Relaxed structures: P21 Te2O5(001) on I4/mmm BaO2(110)

3 cells of Te2O5(001) on 4 of BaO2(110), with [100] along [1-10]; the film is strained by −0.2% and −3.0% in the plane and −1.0% along its normal. The learned potential PET-MAD placed the film on the substrate, for up to three pairs of terminations. DFT then relaxed up to 6 Å on each side of the interface, with the rest of the substrate held and the rest of the film rigid, and the same atoms of each slab alone.

The interface (28 Ba, 146 O and 36 Te atoms), relaxed in r2SCAN+rVV10:
210
Lattice="3.3146 4.2127 0 -10.7085 8.4255 0 0 0 56" pbc="T T F"
O -2.091 1.648 7.173
O 1.078 2.562 7.176
Ba -1.019 4.209 7.166
O -7.446 5.861 7.173
O -3.111 5.861 7.173
O -4.277 6.774 7.176
O 0.058 6.774 7.176
Ba -6.373 8.422 7.166
Ba -2.039 8.422 7.166
O -8.466 10.073 7.173
O -5.296 10.987 7.176
Ba -7.393 12.635 7.166
O -4.77 3.755 9.777
O -0.436 3.755 9.777
O -1.603 4.671 9.783
O 2.731 4.671 9.783
Ba -3.698 6.315 9.811
Ba 0.637 6.315 9.811
O -10.124 7.967 9.777
O -5.79 7.967 9.777
O -6.957 8.884 9.783
O -2.623 8.884 9.783
Ba -9.052 10.528 9.811
Ba -4.717 10.528 9.811
Ba 0 0 12.494
O -2.092 1.646 12.494
O -3.263 2.567 12.494
O 1.072 2.567 12.494
Ba -5.354 4.213 12.494
Ba -1.02 4.213 12.494
O -7.446 5.858 12.494
O -3.111 5.859 12.494
O -8.617 6.78 12.494
O -4.282 6.78 12.494
Ba -6.374 8.425 12.494
O -8.466 10.071 12.494
O -0.585 0.461 15.174
Ba -2.677 2.106 15.174
Ba 1.657 2.106 15.174
O -4.769 3.752 15.174
O -0.434 3.752 15.174
O -5.94 4.673 15.174
O -1.605 4.673 15.174
Ba -8.031 6.319 15.174
Ba -3.697 6.319 15.174
O -10.123 7.965 15.174
O -5.789 7.965 15.174
O -6.96 8.886 15.174
Ba 0 0 17.855
O -2.092 1.646 17.855
O -3.263 2.567 17.855
O 1.072 2.567 17.855
Ba -5.354 4.213 17.855
Ba -1.02 4.213 17.855
O -7.446 5.858 17.855
O -3.111 5.859 17.855
O -8.617 6.78 17.855
O -4.282 6.78 17.855
Ba -6.374 8.425 17.855
O -8.466 10.071 17.855
Ba -2.695 2.135 20.535
Ba -8.014 6.332 20.532
O -6.946 8.904 20.549
Ba -9.048 10.52 20.539
O -4.772 3.766 20.589
O -0.439 3.775 20.554
O -5.93 4.678 20.563
O -1.604 4.684 20.617
O 2.712 4.674 20.554
Ba -3.702 6.337 20.595
O -5.785 7.991 20.557
O -6.834 12.189 20.577
O -2.11 1.726 23.077
O 1.019 2.525 23.05
O -8.592 6.84 23.077
O -7.455 5.938 23.178
Ba -6.413 8.515 23.245
Ba -0.965 4.214 23.256
Ba 3.242 4.239 23.263
Ba -5.364 4.253 23.314
O -3.119 5.877 23.259
O -4.26 6.797 23.256
O -8.529 10.11 23.341
O -3.262 2.567 23.388
O 1.532 4.131 25.617
O -5.984 9.651 25.776
O -2.345 7.687 25.968
Te 2.227 2.908 26.744
Te -1.492 6.253 26.661
Te -4.975 8.572 26.813
O -2.792 5.402 27.832
O 0.711 2.486 27.882
O 2.834 4.253 28.015
O -6.38 8.009 28.029
O -0.743 7.245 28.108
O -4.387 9.924 28.067
O -1.645 2.753 28.896
O 0.012 4.862 28.851
O -5.225 5.566 28.924
O -3.555 7.668 28.908
O -8.776 8.367 28.919
O -7.106 10.433 28.908
Te 0.082 3.077 29.583
Te -3.475 5.867 29.599
Te -7.06 8.664 29.662
Te -7.145 12.194 29.74
Te 0.008 6.572 29.765
Te -3.587 9.398 29.775
O 0.127 1.343 30.398
O 1.781 3.441 30.421
O -3.395 4.144 30.434
O -1.771 6.259 30.446
O -7.042 6.95 30.496
O -5.367 9.044 30.503
O -0.616 3.719 31.252
O -4.185 6.521 31.267
O -7.794 9.341 31.29
O 0.699 6.051 31.428
O -2.886 8.867 31.432
O -6.482 11.684 31.413
Te 0.498 4.42 32.656
Te -3.071 7.228 32.656
Te -6.641 10.037 32.656
O -1.015 5.265 33.464
O -4.584 8.074 33.464
O -8.154 10.882 33.464
O -0.17 2.688 33.595
O -3.739 5.497 33.595
O -7.309 8.305 33.595
Te 1.027 1.451 34.404
Te -2.542 4.26 34.404
Te -6.112 7.068 34.404
O -0.565 0.891 35.607
O -4.135 3.699 35.607
O -7.704 6.508 35.607
O 1.333 2.75 35.787
O -2.236 5.558 35.787
O -5.806 8.367 35.787
O -1.334 3.292 36.518
O 0.285 5.424 36.541
O -4.904 6.101 36.518
O -3.285 8.232 36.541
O -8.473 8.909 36.518
O -6.854 11.041 36.541
Te -1.27 1.477 37.219
Te -4.84 4.285 37.219
Te -8.409 7.094 37.219
Te -1.37 5.018 37.415
Te -4.939 7.826 37.415
Te -8.509 10.635 37.415
O 0.42 1.843 38.131
O 2.033 3.979 38.091
O -3.149 4.651 38.131
O -1.537 6.787 38.091
O -6.718 7.46 38.131
O -5.106 9.596 38.091
O -2.017 2.185 38.847
O -5.586 4.994 38.847
O -9.156 7.802 38.847
O -0.597 4.471 39.022
O -4.166 7.28 39.022
O -7.736 10.088 39.022
Te -0.778 2.797 40.205
Te -4.348 5.606 40.205
Te -7.917 8.414 40.205
O -2.291 3.643 41.013
O -5.861 6.451 41.013
O -9.43 9.26 41.013
O 1.868 5.278 41.144
O -1.701 8.087 41.144
O -5.271 10.895 41.144
Te 3.065 4.041 41.953
Te -0.505 6.85 41.953
Te -4.074 9.658 41.953
O 1.472 3.481 43.156
O -2.097 6.29 43.156
O -5.667 9.098 43.156
O 0.134 1.115 43.339
O -3.436 3.923 43.339
O -7.005 6.732 43.339
O -0.943 3.745 44.135
O 0.734 5.847 44.117
O -4.513 6.554 44.135
O -2.835 8.656 44.117
O -8.082 9.362 44.135
O -6.405 11.464 44.117
Te 0.825 4.034 44.827
Te -2.744 6.842 44.827
Te -6.314 9.651 44.827
Te -2.619 3.368 44.99
Te -6.188 6.177 44.99
Te -9.758 8.985 44.99
O 0.82 2.316 45.698
O 2.51 4.413 45.724
O -2.749 5.125 45.698
O -1.06 7.222 45.724
O -6.319 7.933 45.698
O -4.629 10.03 45.724
O 0.048 4.65 46.484
O -3.522 7.458 46.484
O -7.091 10.267 46.484
O -1.885 2.849 46.667
O -5.454 5.657 46.667
O -9.024 8.466 46.667
Te 1.014 5.582 47.894
Te -2.556 8.39 47.894
Te -6.125 11.199 47.894
O -0.446 6.198 48.74
O -4.015 9.006 48.74
O -7.585 11.815 48.74

The strained slab of P21 Te2O5(001) alone (90 O and 36 Te atoms), relaxed in r2SCAN+rVV10:
126
Lattice="3.3146 4.2127 0 -10.7085 8.4255 0 0 0 36" pbc="T T F"
O 1.094 4.618 6.649
O -2.477 7.427 6.65
O -6.047 10.236 6.65
Te 2.042 3.307 7.406
Te -1.528 6.116 7.406
Te -5.098 8.925 7.406
O 0.774 2.523 8.673
O -2.795 5.331 8.673
O -6.365 8.14 8.673
O 2.801 4.409 8.806
O -0.769 7.217 8.806
O -4.338 10.026 8.806
O -1.649 2.775 9.634
O -0.004 4.884 9.604
O -5.218 5.583 9.634
O -3.573 7.693 9.604
O -8.788 8.392 9.633
O -7.143 10.501 9.604
Te 0.076 3.103 10.332
Te -3.494 5.911 10.332
Te -7.063 8.72 10.332
Te -0.017 6.617 10.465
Te -3.587 9.426 10.465
Te -7.156 12.235 10.465
O 0.145 1.38 11.157
O 1.773 3.493 11.178
O -3.425 4.188 11.157
O -1.797 6.301 11.178
O -6.994 6.997 11.158
O -5.367 9.109 11.179
O -0.634 3.753 11.984
O -4.203 6.561 11.984
O -7.773 9.37 11.984
O 0.668 6.104 12.127
O -2.902 8.913 12.127
O -6.471 11.721 12.127
Te 0.502 4.464 13.36
Te -3.068 7.273 13.36
Te -6.637 10.081 13.36
O -1.011 5.31 14.169
O -4.581 8.118 14.169
O -8.15 10.927 14.169
O -0.166 2.732 14.299
O -3.736 5.541 14.299
O -7.305 8.35 14.299
Te 1.03 1.496 15.108
Te -2.539 4.304 15.108
Te -6.108 7.112 15.108
O -0.562 0.935 16.311
O -4.131 3.744 16.311
O -7.701 6.552 16.311
O 1.337 2.794 16.492
O -2.233 5.603 16.492
O -5.802 8.411 16.492
O -1.331 3.337 17.222
O 0.288 5.468 17.246
O -4.9 6.145 17.222
O -3.281 8.277 17.246
O -8.47 8.954 17.222
O -6.851 11.085 17.246
Te -1.267 1.521 17.924
Te -4.836 4.33 17.924
Te -8.406 7.138 17.924
Te -1.366 5.062 18.119
Te -4.936 7.871 18.119
Te -8.505 10.679 18.119
O 0.424 1.887 18.835
O 2.036 4.023 18.796
O -3.146 4.696 18.835
O -1.533 6.832 18.796
O -6.715 7.504 18.835
O -5.103 9.64 18.796
O -2.013 2.229 19.552
O -5.583 5.038 19.552
O -9.152 7.846 19.552
O -0.593 4.516 19.726
O -4.163 7.324 19.726
O -7.732 10.133 19.726
Te -0.775 2.842 20.909
Te -4.345 5.65 20.909
Te -7.914 8.459 20.909
O -2.288 3.687 21.718
O -5.857 6.496 21.718
O -9.427 9.304 21.718
O 1.872 5.323 21.848
O -1.698 8.131 21.848
O -5.267 10.94 21.848
Te 3.068 4.086 22.658
Te -0.501 6.894 22.658
Te -4.071 9.703 22.658
O 1.476 3.525 23.86
O -2.094 6.334 23.86
O -5.663 9.142 23.86
O 0.137 1.159 24.044
O -3.433 3.968 24.044
O -7.002 6.776 24.044
O -0.94 3.79 24.839
O 0.738 5.892 24.821
O -4.509 6.598 24.839
O -2.832 8.7 24.821
O -8.079 9.407 24.839
O -6.401 11.509 24.821
Te 0.829 4.078 25.532
Te -2.741 6.886 25.532
Te -6.31 9.695 25.532
Te -2.615 3.413 25.694
Te -6.185 6.221 25.694
Te -9.755 9.03 25.694
O 0.824 2.361 26.403
O 2.513 4.458 26.429
O -2.746 5.169 26.403
O -1.056 7.266 26.429
O -6.316 7.978 26.403
O -4.626 10.075 26.429
O 0.051 4.694 27.189
O -3.519 7.503 27.189
O -7.088 10.311 27.189
O -1.881 2.893 27.371
O -5.451 5.702 27.371
O -9.02 8.51 27.371
Te 1.017 5.626 28.599
Te -2.552 8.435 28.599
Te -6.122 11.243 28.599
O -0.443 6.242 29.444
O -4.012 9.051 29.444
O -7.581 11.859 29.444
